Relaxed structures from a DFT study of gaseous HfH2F; name: fluorodihydridohafnium

They can include metastable forms and fragments. An ion may have rearranged or come apart. Learned potentials proposed many of the starting structures.

The cation of HfH2F (1 F, 2 H and 1 Hf atoms, charge +1, singlet), relaxed in ωB97X-D3(BJ):
4
pbc="F F F"
Hf 0.157 0.017 -0.552
H 0.323 -1.589 0.222
H -1.553 0.454 -0.251
F 1.073 1.118 0.581

The anion of HfH2F (1 F, 2 H and 1 Hf atoms, charge -1, singlet), relaxed in ωB97X-D3(BJ):
4
pbc="F F F"
Hf -0.083 -0.084 -0.031
H 0.589 -1.881 0.154
H -1.731 0.723 -0.622
F 1.226 1.242 0.499
